Relaxed structures: P63/mmc MoS2(0001) on P-43m Cu3NbS4(110)

10 cells of MoS2(0001) on 2 of Cu3NbS4(110), with [1-100] along [001]; the film is strained by −0.9% and −2.9% in the plane and +1.6% along its normal. The learned potential PET-MAD placed the film on the substrate, for up to three pairs of terminations. DFT then relaxed up to 6 Å on each side of the interface, with the rest of the substrate held and the rest of the film rigid, and the same atoms of each slab alone.

The interface (30 Cu, 40 Mo, 10 Nb and 120 S atoms), relaxed in r2SCAN+rVV10:
200
Lattice="5.4478 0 0 0 15.4086 0 0 0 57.6" pbc="T T F"
S 4.175 4.192 7.085
S 4.175 11.896 7.085
Cu 2.966 5.982 7.524
Cu 2.966 13.686 7.524
Nb 2.737 3.847 8.907
Nb 2.737 11.551 8.907
S 1.358 2.036 8.975
Cu 0.012 3.937 9.009
S 1.358 9.74 8.975
Cu 0.012 11.641 9.009
S 1.399 5.806 9.081
S 1.399 13.51 9.081
S 4.035 3.815 10.827
S 4.035 11.519 10.827
S 4.059 0.001 10.944
Cu 2.665 1.929 10.877
Cu 2.767 5.737 10.934
S 4.059 7.705 10.944
Cu 2.665 9.633 10.877
Cu 2.767 13.441 10.934
Cu 0 0 12.827
Nb 2.724 0 12.827
S 1.389 1.887 12.827
S 1.389 5.817 12.827
Cu 0 7.704 12.827
Nb 2.724 7.704 12.827
S 1.389 9.592 12.827
S 1.389 13.521 12.827
S 4.059 0 14.714
S 4.059 7.704 14.714
Cu 2.724 1.926 14.753
S 4.059 3.852 14.791
Cu 2.724 5.778 14.753
Cu 2.724 9.63 14.753
S 4.059 11.556 14.791
Cu 2.724 13.482 14.753
S 1.389 1.965 16.679
Cu 0 3.852 16.679
Nb 2.724 3.852 16.679
S 1.389 5.74 16.679
S 1.389 9.669 16.679
Cu 0 11.556 16.679
Nb 2.724 11.556 16.679
S 1.389 13.444 16.679
S 4.059 0 18.644
Cu 2.724 1.926 18.605
S 4.059 3.852 18.566
Cu 2.724 5.778 18.605
S 4.059 7.704 18.644
Cu 2.724 9.63 18.605
S 4.059 11.556 18.566
Cu 2.724 13.482 18.605
Cu 0 0 20.531
Nb 2.724 0 20.531
S 1.389 1.887 20.531
S 1.389 5.817 20.531
Cu 0 7.704 20.531
Nb 2.724 7.704 20.531
S 1.389 9.592 20.531
S 1.389 13.521 20.531
Cu 2.771 9.672 22.344
S 4.052 0.036 22.426
Cu 2.712 1.994 22.44
S 4.083 7.733 22.404
S 4.067 11.615 22.417
S 4.061 3.92 22.473
Cu 2.744 5.821 22.499
Cu 2.736 13.522 22.546
S 1.37 9.629 24.17
Cu 0.059 11.525 24.235
S 1.403 2.082 24.335
Cu 0.088 3.993 24.26
Nb 2.769 11.415 24.334
Nb 2.801 3.887 24.427
S 1.525 5.851 24.515
S 1.509 13.373 24.62
S 4.2 11.223 26.097
S 4.274 4.022 26.174
Cu 2.835 5.77 26.441
Cu 2.73 12.899 26.519
S 2.867 6.6 28.594
S 0.143 8.204 28.625
S 0.164 5.081 28.718
S 2.869 9.757 28.653
S 0.178 11.315 28.707
S 2.854 12.894 28.718
S 0.147 14.398 28.737
S 2.856 0.513 28.763
S 0.141 2.03 28.758
S 2.849 3.529 28.773
Mo 4.686 6.66 30.217
Mo 1.957 8.196 30.198
Mo 4.686 9.743 30.221
Mo 4.667 0.5 30.337
Mo 4.671 3.579 30.317
Mo 1.956 5.112 30.285
Mo 1.968 11.282 30.262
Mo 4.69 12.832 30.284
Mo 1.94 14.384 30.335
Mo 1.94 2.034 30.358
S 2.882 6.687 31.795
S 0.16 8.202 31.784
S 2.879 9.715 31.8
S 0.153 11.258 31.833
S 2.862 0.494 31.924
S 0.124 2.049 31.918
S 2.861 3.604 31.903
S 0.14 5.159 31.852
S 2.875 12.803 31.86
S 0.13 14.35 31.899
S 4.672 0.5 34.988
S 1.949 2.041 34.988
S 4.672 3.582 34.988
S 1.949 5.122 34.988
S 4.672 6.663 34.988
S 1.949 8.204 34.988
S 4.672 9.745 34.988
S 1.949 11.286 34.988
S 4.672 12.827 34.988
S 1.949 14.367 34.988
Mo 2.861 0.5 36.561
Mo 0.137 2.041 36.561
Mo 2.861 3.582 36.561
Mo 0.137 5.122 36.561
Mo 2.861 6.663 36.561
Mo 0.137 8.204 36.561
Mo 2.861 9.745 36.561
Mo 0.137 11.286 36.561
Mo 2.861 12.827 36.561
Mo 0.137 14.367 36.561
S 4.672 0.5 38.135
S 1.948 2.041 38.135
S 4.672 3.582 38.135
S 1.948 5.123 38.135
S 4.672 6.664 38.135
S 1.948 8.205 38.135
S 4.672 9.746 38.135
S 1.948 11.287 38.135
S 4.672 12.827 38.135
S 1.948 14.368 38.135
S 2.855 0.502 41.287
S 0.132 2.042 41.287
S 2.855 3.583 41.287
S 0.132 5.124 41.287
S 2.855 6.665 41.287
S 0.132 8.206 41.287
S 2.855 9.747 41.287
S 0.132 11.288 41.287
S 2.855 12.829 41.287
S 0.132 14.369 41.287
Mo 4.667 0.5 42.86
Mo 1.943 2.041 42.86
Mo 4.667 3.582 42.86
Mo 1.943 5.123 42.86
Mo 4.667 6.664 42.86
Mo 1.943 8.205 42.86
Mo 4.667 9.746 42.86
Mo 1.943 11.287 42.86
Mo 4.667 12.827 42.86
Mo 1.943 14.368 42.86
S 2.856 0.501 44.433
S 0.133 2.042 44.433
S 2.856 3.582 44.433
S 0.133 5.123 44.433
S 2.856 6.664 44.433
S 0.133 8.205 44.433
S 2.856 9.746 44.433
S 0.133 11.287 44.433
S 2.856 12.828 44.433
S 0.133 14.368 44.433
S 4.667 0.499 47.482
S 1.943 2.039 47.482
S 4.667 3.58 47.482
S 1.943 5.121 47.482
S 4.667 6.662 47.482
S 1.943 8.203 47.482
S 4.667 9.744 47.482
S 1.943 11.285 47.482
S 4.667 12.825 47.482
S 1.943 14.366 47.482
Mo 2.856 0.497 49.055
Mo 0.132 2.038 49.055
Mo 2.856 3.579 49.055
Mo 0.132 5.12 49.055
Mo 2.856 6.66 49.055
Mo 0.132 8.201 49.055
Mo 2.856 9.742 49.055
Mo 0.132 11.283 49.055
Mo 2.856 12.824 49.055
Mo 0.132 14.365 49.055
S 4.668 0.498 50.628
S 1.944 2.039 50.628
S 4.668 3.58 50.628
S 1.944 5.121 50.628
S 4.668 6.662 50.628
S 1.944 8.203 50.628
S 4.668 9.744 50.628
S 1.944 11.284 50.628
S 4.668 12.825 50.628
S 1.944 14.366 50.628

The strained slab of P63/mmc MoS2(0001) alone (40 Mo and 80 S atoms), relaxed in r2SCAN+rVV10:
120
Lattice="5.4478 0 0 0 15.4086 0 0 0 35.84" pbc="T T F"
S 2.876 0.487 7.005
S 0.153 2.028 7.005
S 2.876 3.569 7.005
S 0.153 5.11 7.005
S 2.876 6.651 7.005
S 0.153 8.192 7.005
S 2.876 9.732 7.005
S 0.152 11.273 7.005
S 2.876 12.814 7.005
S 0.152 14.354 7.005
Mo 4.686 0.486 8.578
Mo 1.963 2.027 8.578
Mo 4.686 3.568 8.578
Mo 1.963 5.109 8.577
Mo 4.686 6.65 8.578
Mo 1.962 8.191 8.578
Mo 4.686 9.731 8.577
Mo 1.962 11.272 8.578
Mo 4.686 12.813 8.578
Mo 1.962 14.354 8.578
S 2.876 0.488 10.15
S 0.152 2.03 10.15
S 2.875 3.571 10.149
S 0.152 5.112 10.149
S 0.152 8.193 10.15
S 2.876 9.734 10.15
S 0.152 11.274 10.149
S 2.876 12.815 10.15
S 0.152 14.356 10.15
S 2.876 6.652 10.15
S 4.685 0.482 13.195
S 1.961 2.022 13.195
S 4.685 3.563 13.195
S 1.961 5.104 13.195
S 4.685 6.645 13.195
S 1.961 8.186 13.195
S 4.685 9.727 13.195
S 1.961 11.268 13.195
S 4.685 12.809 13.195
S 1.961 14.349 13.195
Mo 2.873 0.482 14.769
Mo 0.149 2.022 14.769
Mo 2.873 3.563 14.769
Mo 0.149 5.104 14.769
Mo 2.873 6.645 14.769
Mo 0.149 8.186 14.769
Mo 2.873 9.727 14.769
Mo 0.149 11.268 14.769
Mo 2.873 12.809 14.769
Mo 0.149 14.349 14.769
S 4.684 0.482 16.343
S 1.96 2.023 16.343
S 4.684 3.564 16.343
S 1.96 5.105 16.343
S 4.684 6.646 16.343
S 1.96 8.187 16.343
S 4.684 9.727 16.343
S 1.96 11.268 16.343
S 4.684 12.809 16.343
S 1.96 14.35 16.343
S 2.868 0.483 19.494
S 0.144 2.024 19.494
S 2.868 3.565 19.494
S 0.144 5.106 19.494
S 2.868 6.647 19.494
S 0.144 8.188 19.494
S 2.868 9.729 19.494
S 0.144 11.269 19.494
S 2.868 12.81 19.494
S 0.144 14.351 19.494
Mo 4.679 0.482 21.067
Mo 1.955 2.023 21.067
Mo 4.679 3.564 21.067
Mo 1.955 5.105 21.067
Mo 4.679 6.646 21.067
Mo 1.955 8.187 21.067
Mo 4.679 9.727 21.067
Mo 1.955 11.268 21.067
Mo 4.679 12.809 21.067
Mo 1.955 14.35 21.067
S 2.869 0.482 22.64
S 0.145 2.023 22.64
S 2.869 3.564 22.64
S 0.145 5.105 22.64
S 2.869 6.646 22.64
S 0.145 8.187 22.64
S 2.869 9.728 22.64
S 0.145 11.268 22.64
S 2.869 12.809 22.64
S 0.145 14.35 22.64
S 4.679 0.48 25.689
S 1.955 2.021 25.689
S 4.679 3.562 25.689
S 1.955 5.103 25.689
S 4.679 6.644 25.689
S 1.955 8.185 25.689
S 4.679 9.726 25.689
S 1.955 11.267 25.689
S 4.679 12.807 25.689
S 1.955 14.348 25.689
Mo 2.868 0.479 27.262
Mo 0.144 2.02 27.262
Mo 2.868 3.561 27.262
Mo 0.144 5.101 27.262
Mo 2.868 6.642 27.262
Mo 0.144 8.183 27.262
Mo 2.868 9.724 27.262
Mo 0.144 11.265 27.262
Mo 2.868 12.806 27.262
Mo 0.144 14.347 27.262
S 4.68 0.48 28.835
S 1.956 2.021 28.835
S 4.68 3.562 28.835
S 1.956 5.103 28.835
S 4.68 6.644 28.835
S 1.956 8.184 28.835
S 4.68 9.725 28.835
S 1.956 11.266 28.835
S 4.68 12.807 28.835
S 1.956 14.348 28.835
